Relaxed structures from a DFT study of iPrOH adsorbed on bare Ta(110)

They can include metastable forms and reference structures, such as a clean host or a free molecule. Learned potentials proposed many of the starting structures, and made any amorphous part.

A slab (C3H8OTa64), relaxed in r2SCAN+rVV10 with the first 32 atoms held:
76
Lattice="11.4097 0 0 -3.8032 10.7572 0 0 0 28" pbc="T T F"
Ta 0.951 1.345 5
Ta 3.803 1.345 5
Ta 6.656 1.345 5
Ta 9.508 1.345 5
Ta 0 4.034 5
Ta 2.852 4.034 5
Ta 5.705 4.034 5
Ta 8.557 4.034 5
Ta -0.951 6.723 5
Ta 1.902 6.723 5
Ta 4.754 6.723 5
Ta 7.606 6.723 5
Ta -1.902 9.412 5
Ta 0.951 9.412 5
Ta 3.803 9.412 5
Ta 6.656 9.412 5
Ta 0 0 7.329
Ta 2.852 0 7.329
Ta 5.705 0 7.329
Ta 8.557 0 7.329
Ta -0.951 2.689 7.329
Ta 1.902 2.689 7.329
Ta 4.754 2.689 7.329
Ta 7.606 2.689 7.329
Ta -1.902 5.379 7.329
Ta 0.951 5.379 7.329
Ta 3.803 5.379 7.329
Ta 6.656 5.379 7.329
Ta -2.852 8.068 7.329
Ta 0 8.068 7.329
Ta 2.852 8.068 7.329
Ta 5.705 8.068 7.329
Ta 0.954 1.346 9.646
Ta 3.804 1.345 9.648
Ta 6.656 1.345 9.648
Ta 9.505 1.344 9.648
Ta -0.008 4.029 9.632
Ta 2.859 4.029 9.644
Ta 5.7 4.033 9.648
Ta 8.55 4.028 9.644
Ta -0.948 6.723 9.646
Ta 7.606 6.724 9.645
Ta -1.893 9.42 9.644
Ta 0.955 9.414 9.648
Ta 6.664 9.418 9.634
Ta 1.903 6.731 9.674
Ta 4.752 6.716 9.673
Ta 3.794 9.415 9.652
Ta 0.858 5.375 11.84
Ta 5.801 8.078 11.84
Ta 2.833 0.022 11.889
Ta -0.948 2.694 11.887
Ta 1.922 2.696 11.884
Ta 4.752 2.704 11.894
Ta 7.63 2.672 11.889
Ta 3.81 5.337 11.944
Ta 6.65 5.363 11.886
Ta 9.498 5.372 11.887
Ta -2.838 8.076 11.886
Ta -0.004 8.096 11.886
Ta 1.904 10.749 11.892
Ta -3.803 10.756 11.887
Ta 4.737 10.75 11.887
Ta 2.836 8.11 11.954
O 3.388 6.712 13.813
H 4.302 6.904 14.103
H 1.6 6.105 14.575
C 2.544 6.433 15.028
H 1.904 8.486 15.143
H 3.325 4.433 15.185
C 3.197 5.322 15.806
C 2.362 7.725 15.78
H 3.32 8.102 16.148
H 4.173 5.633 16.191
H 1.71 7.554 16.639
H 2.567 5.061 16.658

A slab (C3H8OTa64), relaxed in r2SCAN+rVV10 with the first 32 atoms held:
76
Lattice="11.4097 0 0 -3.8032 10.7572 0 0 0 28" pbc="T T F"
Ta 0.951 1.345 5
Ta 3.803 1.345 5
Ta 6.656 1.345 5
Ta 9.508 1.345 5
Ta 0 4.034 5
Ta 2.852 4.034 5
Ta 5.705 4.034 5
Ta 8.557 4.034 5
Ta -0.951 6.723 5
Ta 1.902 6.723 5
Ta 4.754 6.723 5
Ta 7.606 6.723 5
Ta -1.902 9.412 5
Ta 0.951 9.412 5
Ta 3.803 9.412 5
Ta 6.656 9.412 5
Ta 0 0 7.329
Ta 2.852 0 7.329
Ta 5.705 0 7.329
Ta 8.557 0 7.329
Ta -0.951 2.689 7.329
Ta 1.902 2.689 7.329
Ta 4.754 2.689 7.329
Ta 7.606 2.689 7.329
Ta -1.902 5.379 7.329
Ta 0.951 5.379 7.329
Ta 3.803 5.379 7.329
Ta 6.656 5.379 7.329
Ta -2.852 8.068 7.329
Ta 0 8.068 7.329
Ta 2.852 8.068 7.329
Ta 5.705 8.068 7.329
Ta 0.951 1.345 9.641
Ta 3.802 1.342 9.644
Ta 9.508 1.344 9.649
Ta -0.002 4.03 9.644
Ta 7.609 6.726 9.642
Ta -1.901 9.413 9.649
Ta 3.805 9.415 9.644
Ta 6.654 9.411 9.642
Ta 6.65 1.35 9.653
Ta 2.857 4.041 9.666
Ta 5.7 4.037 9.65
Ta 8.551 4.037 9.653
Ta -0.943 6.721 9.652
Ta 1.907 6.72 9.65
Ta 4.749 6.718 9.661
Ta 0.956 9.407 9.654
Ta 2.848 0.003 11.894
Ta 5.705 0.004 11.892
Ta -0.949 2.685 11.894
Ta 1.901 2.698 11.86
Ta 4.758 2.681 11.867
Ta 7.629 2.672 11.894
Ta -1.899 5.38 11.892
Ta 0.944 5.379 11.865
Ta 6.674 5.376 11.863
Ta -0.025 8.083 11.894
Ta 2.847 8.077 11.868
Ta 5.696 8.052 11.861
Ta 8.555 8.069 11.894
Ta -3.804 10.756 11.879
Ta 4.757 10.755 11.894
Ta 3.811 5.388 12.127
O 3.789 5.28 14.295
H 3.166 4.627 14.646
H 5.309 6.496 14.82
C 4.585 5.893 15.376
H 5.892 4.186 15.47
H 3.198 7.524 15.57
C 5.28 4.793 16.14
C 3.678 6.773 16.199
H 4.555 4.146 16.642
H 2.905 6.182 16.697
H 5.928 5.227 16.903
H 4.26 7.286 16.967

A slab (C3H8OTa64), relaxed in r2SCAN+rVV10 with the first 32 atoms held:
76
Lattice="11.4097 0 0 -3.8032 10.7572 0 0 0 28" pbc="T T F"
Ta 0.951 1.345 5
Ta 3.803 1.345 5
Ta 6.656 1.345 5
Ta 9.508 1.345 5
Ta 0 4.034 5
Ta 2.852 4.034 5
Ta 5.705 4.034 5
Ta 8.557 4.034 5
Ta -0.951 6.723 5
Ta 1.902 6.723 5
Ta 4.754 6.723 5
Ta 7.606 6.723 5
Ta -1.902 9.412 5
Ta 0.951 9.412 5
Ta 3.803 9.412 5
Ta 6.656 9.412 5
Ta 0 0 7.329
Ta 2.852 0 7.329
Ta 5.705 0 7.329
Ta 8.557 0 7.329
Ta -0.951 2.689 7.329
Ta 1.902 2.689 7.329
Ta 4.754 2.689 7.329
Ta 7.606 2.689 7.329
Ta -1.902 5.379 7.329
Ta 0.951 5.379 7.329
Ta 3.803 5.379 7.329
Ta 6.656 5.379 7.329
Ta -2.852 8.068 7.329
Ta 0 8.068 7.329
Ta 2.852 8.068 7.329
Ta 5.705 8.068 7.329
Ta 0.958 1.338 9.649
Ta 9.511 1.335 9.637
Ta 6.649 1.352 9.645
Ta 0.011 4.025 9.639
Ta 2.86 4.043 9.641
Ta 5.709 4.035 9.642
Ta 1.888 6.742 9.649
Ta -1.907 9.412 9.646
Ta 0.934 9.426 9.648
Ta 3.78 9.429 9.647
Ta 6.646 9.407 9.642
Ta 3.799 1.352 9.651
Ta 8.566 4.027 9.651
Ta -0.955 6.726 9.654
Ta 4.747 6.73 9.675
Ta 7.609 6.72 9.657
Ta 2.818 0.009 11.891
Ta 5.649 0.036 11.902
Ta 8.518 0.032 11.87
Ta -0.931 2.643 11.878
Ta 1.939 2.705 11.873
Ta 4.779 2.728 11.894
Ta 7.631 2.671 11.89
Ta -1.832 5.333 11.888
Ta 6.758 5.328 11.881
Ta 0.952 5.391 11.85
Ta 3.788 5.398 11.943
Ta 8.525 8.038 11.931
Ta -0.044 8.102 11.897
Ta 2.756 8.149 11.915
Ta 5.67 8.075 11.938
Ta 7.595 10.729 11.871
H 7.054 7.064 12.974
O 4.176 7.096 13.245
C 4.296 6.995 14.728
H 5.659 8.674 14.84
H 2.709 5.531 14.879
H 5.089 6.252 14.876
H 2.185 7.211 15.099
H 3.952 9.09 15.092
C 2.991 6.5 15.3
C 4.718 8.333 15.282
H 3.093 6.386 16.381
H 4.864 8.247 16.36

A slab (C3H8OTa64), relaxed in r2SCAN+rVV10 with the first 32 atoms held:
76
Lattice="11.4097 0 0 -3.8032 10.7572 0 0 0 28" pbc="T T F"
Ta 0.951 1.345 5
Ta 3.803 1.345 5
Ta 6.656 1.345 5
Ta 9.508 1.345 5
Ta 0 4.034 5
Ta 2.852 4.034 5
Ta 5.705 4.034 5
Ta 8.557 4.034 5
Ta -0.951 6.723 5
Ta 1.902 6.723 5
Ta 4.754 6.723 5
Ta 7.606 6.723 5
Ta -1.902 9.412 5
Ta 0.951 9.412 5
Ta 3.803 9.412 5
Ta 6.656 9.412 5
Ta 0 0 7.329
Ta 2.852 0 7.329
Ta 5.705 0 7.329
Ta 8.557 0 7.329
Ta -0.951 2.689 7.329
Ta 1.902 2.689 7.329
Ta 4.754 2.689 7.329
Ta 7.606 2.689 7.329
Ta -1.902 5.379 7.329
Ta 0.951 5.379 7.329
Ta 3.803 5.379 7.329
Ta 6.656 5.379 7.329
Ta -2.852 8.068 7.329
Ta 0 8.068 7.329
Ta 2.852 8.068 7.329
Ta 5.705 8.068 7.329
Ta 6.674 1.338 9.646
Ta 9.526 1.333 9.646
Ta 3.809 1.352 9.639
Ta 0.009 4.029 9.644
Ta 2.853 4.04 9.645
Ta 8.577 4.019 9.649
Ta -0.961 6.724 9.637
Ta 7.606 6.713 9.643
Ta -1.911 9.416 9.649
Ta 0.938 9.421 9.639
Ta 6.658 9.407 9.643
Ta 0.959 1.343 9.651
Ta 5.715 4.029 9.676
Ta 1.891 6.729 9.651
Ta 4.749 6.724 9.656
Ta 3.807 9.41 9.655
Ta 2.854 0.035 11.875
Ta 5.715 0.008 11.858
Ta -0.898 2.649 11.896
Ta 7.701 2.624 11.911
Ta 1.925 2.727 11.89
Ta 4.779 2.668 11.939
Ta 6.691 5.345 11.947
Ta -1.864 5.356 11.874
Ta 0.927 5.394 11.89
Ta 3.72 5.459 11.887
Ta 5.69 8.032 11.921
Ta 8.541 8.046 11.879
Ta -0.048 8.072 11.878
Ta 2.79 8.113 11.886
Ta -3.788 10.726 11.888
Ta 4.798 10.731 11.896
H 5.269 6.343 12.935
O 6.217 3.626 13.242
C 6.106 3.448 14.719
H 5.574 2.495 14.829
H 8.052 2.514 14.839
H 4.315 4.653 14.818
H 8.051 4.263 15.148
H 5.816 5.53 15.202
C 7.492 3.336 15.299
C 5.294 4.576 15.303
H 7.423 3.136 16.37
H 5.125 4.384 16.364

A slab (C3H8OTa64), relaxed in rev-vdW-DF2 with the first 32 atoms held:
76
Lattice="11.4314 0 0 -3.8105 10.7776 0 0 0 28.0532" pbc="T T F"
Ta 0.953 1.348 5.01
Ta 3.81 1.348 5.01
Ta 6.669 1.348 5.01
Ta 9.526 1.348 5.01
Ta 0 4.042 5.01
Ta 2.857 4.042 5.01
Ta 5.716 4.042 5.01
Ta 8.573 4.042 5.01
Ta -0.953 6.736 5.01
Ta 1.906 6.736 5.01
Ta 4.763 6.736 5.01
Ta 7.621 6.736 5.01
Ta -1.906 9.43 5.01
Ta 0.953 9.43 5.01
Ta 3.81 9.43 5.01
Ta 6.669 9.43 5.01
Ta 0 0 7.343
Ta 2.857 0 7.343
Ta 5.716 0 7.343
Ta 8.573 0 7.343
Ta -0.953 2.694 7.343
Ta 1.906 2.694 7.343
Ta 4.763 2.694 7.343
Ta 7.621 2.694 7.343
Ta -1.906 5.389 7.343
Ta 0.953 5.389 7.343
Ta 3.81 5.389 7.343
Ta 6.669 5.389 7.343
Ta -2.857 8.083 7.343
Ta 0 8.083 7.343
Ta 2.857 8.083 7.343
Ta 5.716 8.083 7.343
Ta 0.956 1.347 9.665
Ta 3.811 1.347 9.667
Ta 6.668 1.349 9.668
Ta 9.522 1.348 9.666
Ta -0.007 4.038 9.652
Ta 2.866 4.037 9.664
Ta 5.709 4.043 9.669
Ta 8.566 4.037 9.663
Ta -0.951 6.736 9.664
Ta 1.906 6.743 9.688
Ta 4.76 6.73 9.69
Ta 7.62 6.737 9.663
Ta -1.897 9.437 9.662
Ta 0.957 9.431 9.668
Ta 3.799 9.433 9.672
Ta 6.676 9.435 9.654
Ta 2.841 0.018 11.907
Ta -0.953 2.699 11.904
Ta 1.923 2.701 11.903
Ta 4.758 2.711 11.911
Ta 7.64 2.682 11.906
Ta 0.873 5.385 11.859
Ta 6.66 5.383 11.907
Ta 9.516 5.383 11.904
Ta -2.843 8.09 11.903
Ta 0 8.102 11.905
Ta 5.802 8.095 11.861
Ta -3.808 10.777 11.905
Ta 1.909 10.767 11.908
Ta 4.748 10.773 11.904
Ta 3.818 5.35 11.965
Ta 2.835 8.122 11.969
O 3.415 6.741 13.857
H 4.345 6.942 14.133
H 1.609 6.175 14.622
C 2.566 6.484 15.079
H 3.301 4.456 15.237
H 1.965 8.56 15.183
C 2.404 7.785 15.83
C 3.189 5.353 15.864
H 3.372 8.148 16.211
H 4.176 5.639 16.261
H 2.539 5.102 16.715
H 1.735 7.629 16.689

A slab (C3H8OTa64), relaxed in vdW-DF2 with the first 32 atoms held:
76
Lattice="11.7143 0 0 -3.9048 11.0444 0 0 0 28.7476" pbc="T T F"
Ta 0.976 1.381 5.134
Ta 3.905 1.381 5.134
Ta 6.834 1.381 5.134
Ta 9.762 1.381 5.134
Ta 0 4.142 5.134
Ta 2.928 4.142 5.134
Ta 5.857 4.142 5.134
Ta 8.786 4.142 5.134
Ta -0.976 6.902 5.134
Ta 1.953 6.902 5.134
Ta 4.881 6.902 5.134
Ta 7.809 6.902 5.134
Ta -1.953 9.663 5.134
Ta 0.976 9.663 5.134
Ta 3.905 9.663 5.134
Ta 6.834 9.663 5.134
Ta 0 0 7.525
Ta 2.928 0 7.525
Ta 5.857 0 7.525
Ta 8.786 0 7.525
Ta -0.976 2.761 7.525
Ta 1.953 2.761 7.525
Ta 4.881 2.761 7.525
Ta 7.809 2.761 7.525
Ta -1.953 5.523 7.525
Ta 0.976 5.523 7.525
Ta 3.905 5.523 7.525
Ta 6.834 5.523 7.525
Ta -2.928 8.283 7.525
Ta 0 8.283 7.525
Ta 2.928 8.283 7.525
Ta 5.857 8.283 7.525
Ta 0.98 1.38 9.905
Ta 3.905 1.381 9.904
Ta 6.834 1.381 9.906
Ta 9.759 1.382 9.905
Ta -0.008 4.137 9.889
Ta 2.937 4.136 9.902
Ta 5.85 4.143 9.906
Ta 8.779 4.137 9.9
Ta -0.973 6.901 9.903
Ta 1.953 6.911 9.929
Ta 4.879 6.894 9.933
Ta 7.808 6.904 9.902
Ta -1.943 9.67 9.899
Ta 0.982 9.665 9.905
Ta 3.893 9.666 9.911
Ta 6.843 9.669 9.891
Ta 0.888 5.516 12.148
Ta 5.96 8.3 12.15
Ta 2.909 0.018 12.192
Ta 7.832 2.749 12.192
Ta -0.976 2.766 12.193
Ta 1.974 2.769 12.192
Ta 4.876 2.779 12.199
Ta 6.823 5.515 12.193
Ta 9.749 5.512 12.194
Ta -2.908 8.293 12.193
Ta 0.008 8.302 12.195
Ta -3.902 11.041 12.195
Ta 1.957 11.03 12.198
Ta 4.864 11.042 12.192
Ta 3.916 5.462 12.251
Ta 2.9 8.338 12.252
O 3.538 6.912 14.242
H 4.465 7.119 14.5
H 1.745 6.391 15.105
C 2.716 6.668 15.521
H 3.398 4.613 15.662
H 2.187 8.765 15.68
C 3.341 5.507 16.285
C 2.626 7.978 16.294
H 4.346 5.761 16.635
H 3.614 8.303 16.633
H 2.725 5.281 17.159
H 1.995 7.832 17.174

A slab (C3H8OTa64), relaxed in rev-vdW-DF2 with the first 32 atoms held:
76
Lattice="11.4314 0 0 -3.8105 10.7776 0 0 0 28.0532" pbc="T T F"
Ta 0.953 1.348 5.01
Ta 3.81 1.348 5.01
Ta 6.669 1.348 5.01
Ta 9.526 1.348 5.01
Ta 0 4.042 5.01
Ta 2.857 4.042 5.01
Ta 5.716 4.042 5.01
Ta 8.573 4.042 5.01
Ta -0.953 6.736 5.01
Ta 1.906 6.736 5.01
Ta 4.763 6.736 5.01
Ta 7.621 6.736 5.01
Ta -1.906 9.43 5.01
Ta 0.953 9.43 5.01
Ta 3.81 9.43 5.01
Ta 6.669 9.43 5.01
Ta 0 0 7.343
Ta 2.857 0 7.343
Ta 5.716 0 7.343
Ta 8.573 0 7.343
Ta -0.953 2.694 7.343
Ta 1.906 2.694 7.343
Ta 4.763 2.694 7.343
Ta 7.621 2.694 7.343
Ta -1.906 5.389 7.343
Ta 0.953 5.389 7.343
Ta 3.81 5.389 7.343
Ta 6.669 5.389 7.343
Ta -2.857 8.083 7.343
Ta 0 8.083 7.343
Ta 2.857 8.083 7.343
Ta 5.716 8.083 7.343
Ta 0.959 1.346 9.667
Ta 6.685 1.34 9.666
Ta 9.542 1.336 9.664
Ta 3.814 1.356 9.655
Ta 0.008 4.038 9.662
Ta 2.859 4.047 9.665
Ta 5.725 4.038 9.7
Ta 8.592 4.027 9.669
Ta -0.964 6.738 9.657
Ta 1.896 6.742 9.672
Ta 4.758 6.737 9.68
Ta 7.619 6.728 9.661
Ta -1.915 9.434 9.666
Ta 0.941 9.44 9.658
Ta 3.814 9.428 9.674
Ta 6.669 9.426 9.659
Ta 2.861 0.038 11.892
Ta 5.72 0.013 11.881
Ta 7.713 2.631 11.926
Ta -0.905 2.658 11.911
Ta 1.928 2.729 11.907
Ta -1.875 5.367 11.893
Ta 0.925 5.403 11.906
Ta 3.726 5.466 11.909
Ta -0.047 8.091 11.897
Ta 2.796 8.131 11.905
Ta 5.698 8.055 11.942
Ta 8.553 8.059 11.896
Ta -3.798 10.747 11.905
Ta 4.801 10.755 11.913
Ta 4.781 2.682 11.96
Ta 6.696 5.36 11.97
H 5.279 6.356 12.974
O 6.249 3.621 13.282
C 6.169 3.462 14.769
H 4.221 4.418 14.831
H 5.777 2.438 14.901
H 8.239 2.814 14.907
H 7.989 4.562 15.175
H 5.59 5.5 15.245
C 5.199 4.476 15.338
C 7.563 3.562 15.351
H 7.519 3.383 16.435
H 5.036 4.261 16.404

A slab (C3H8OTa64), relaxed in vdW-DF2 with the first 32 atoms held:
76
Lattice="11.7143 0 0 -3.9048 11.0444 0 0 0 28.7476" pbc="T T F"
Ta 0.976 1.381 5.134
Ta 3.905 1.381 5.134
Ta 6.834 1.381 5.134
Ta 9.762 1.381 5.134
Ta 0 4.142 5.134
Ta 2.928 4.142 5.134
Ta 5.857 4.142 5.134
Ta 8.786 4.142 5.134
Ta -0.976 6.902 5.134
Ta 1.953 6.902 5.134
Ta 4.881 6.902 5.134
Ta 7.809 6.902 5.134
Ta -1.953 9.663 5.134
Ta 0.976 9.663 5.134
Ta 3.905 9.663 5.134
Ta 6.834 9.663 5.134
Ta 0 0 7.525
Ta 2.928 0 7.525
Ta 5.857 0 7.525
Ta 8.786 0 7.525
Ta -0.976 2.761 7.525
Ta 1.953 2.761 7.525
Ta 4.881 2.761 7.525
Ta 7.809 2.761 7.525
Ta -1.953 5.523 7.525
Ta 0.976 5.523 7.525
Ta 3.905 5.523 7.525
Ta 6.834 5.523 7.525
Ta -2.928 8.283 7.525
Ta 0 8.283 7.525
Ta 2.928 8.283 7.525
Ta 5.857 8.283 7.525
Ta 0.984 1.379 9.907
Ta 3.909 1.391 9.895
Ta 6.851 1.374 9.904
Ta 9.778 1.369 9.904
Ta 0.009 4.138 9.9
Ta 2.93 4.148 9.902
Ta 5.869 4.137 9.942
Ta 8.806 4.126 9.907
Ta -0.987 6.905 9.894
Ta 1.942 6.909 9.909
Ta 4.878 6.904 9.914
Ta 7.807 6.892 9.899
Ta -1.962 9.669 9.907
Ta 0.964 9.673 9.896
Ta 3.908 9.662 9.91
Ta 6.833 9.657 9.9
Ta 2.935 0.047 12.182
Ta 5.861 0.013 12.168
Ta -0.925 2.722 12.199
Ta 7.921 2.689 12.212
Ta 1.986 2.802 12.194
Ta -1.919 5.5 12.179
Ta 0.95 5.54 12.194
Ta 3.813 5.612 12.188
Ta 5.839 8.24 12.235
Ta -0.054 8.292 12.185
Ta 2.861 8.336 12.191
Ta 8.761 8.255 12.183
Ta -3.892 11.008 12.192
Ta 4.92 11.016 12.202
Ta 4.9 2.745 12.256
Ta 6.868 5.492 12.258
H 5.426 6.488 13.269
O 6.425 3.691 13.619
C 6.384 3.547 15.139
H 4.298 4.169 15.244
H 6.163 2.486 15.288
H 8.536 3.246 15.308
H 8.015 4.927 15.531
H 5.463 5.47 15.573
C 7.752 3.884 15.724
C 5.258 4.406 15.71
H 7.725 3.728 16.806
H 5.168 4.208 16.781
